Relaxed point defects in FeCrPt2 (P4/mmm)

Each is one defect in a periodic cell, named by the atoms that it adds and removes. Nearby atoms may have rearranged, and its site needn't be the most stable one. Unless it was free, the lattice is the bulk crystal's, which may come from another functional.

One Fe vacancy (Cr12Fe11Pt24, net moment 3.3 μB), relaxed in r2SCAN:
47
Lattice="3.912 -3.912 -7.4251 -7.8241 3.912 -3.7125 3.912 7.8241 3.7125" pbc="T T T"
Pt -1.966 0.001 -9.258
Pt -3.912 1.948 -9.262
Cr 1.989 -1.991 -7.428
Fe -0.003 -0.011 -7.438
Cr -1.961 1.962 -7.419
Fe -0.003 3.944 -7.424
Pt -1.956 0 -5.569
Pt 1.958 -0.005 -5.577
Pt -3.92 1.959 -5.562
Pt 0 1.959 -5.576
Pt 3.92 1.953 -5.574
Pt -1.96 3.921 -5.569
Pt 1.958 3.916 -5.573
Pt -0.001 5.877 -5.548
Pt -1.948 7.822 -5.549
Cr 1.956 -1.956 -3.713
Fe 0.003 0 -3.703
Fe 3.908 -0.002 -3.712
Cr -1.956 1.96 -3.718
Cr 1.961 1.955 -3.721
Cr 5.897 1.986 -3.714
Fe -3.941 3.915 -3.709
Fe 0 3.912 -3.713
Fe 3.941 3.909 -3.716
Cr -5.897 5.838 -3.711
Cr -1.961 5.869 -3.704
Cr 1.956 5.864 -3.707
Fe -0.003 7.824 -3.722
Pt 1.948 0.002 -1.876
Pt 0.001 1.947 -1.877
Pt -3.912 1.956 -1.856
Pt 3.912 1.956 -1.856
Pt -1.958 3.908 -1.852
Pt 1.96 3.903 -1.856
Pt -3.92 5.871 -1.851
Pt 3.92 5.866 -1.863
Pt 0 5.865 -1.849
Pt -1.958 7.829 -1.848
Fe 0.003 3.88 -0.001
Fe 3.916 3.914 -0.001
Cr -1.956 5.868 0
Cr 1.961 5.862 -0.006
Fe 0.003 7.835 0.013
Cr -1.989 9.815 0.003
Pt 3.912 5.876 1.837
Pt 1.966 7.823 1.833
Pt 1.956 3.912 1.856
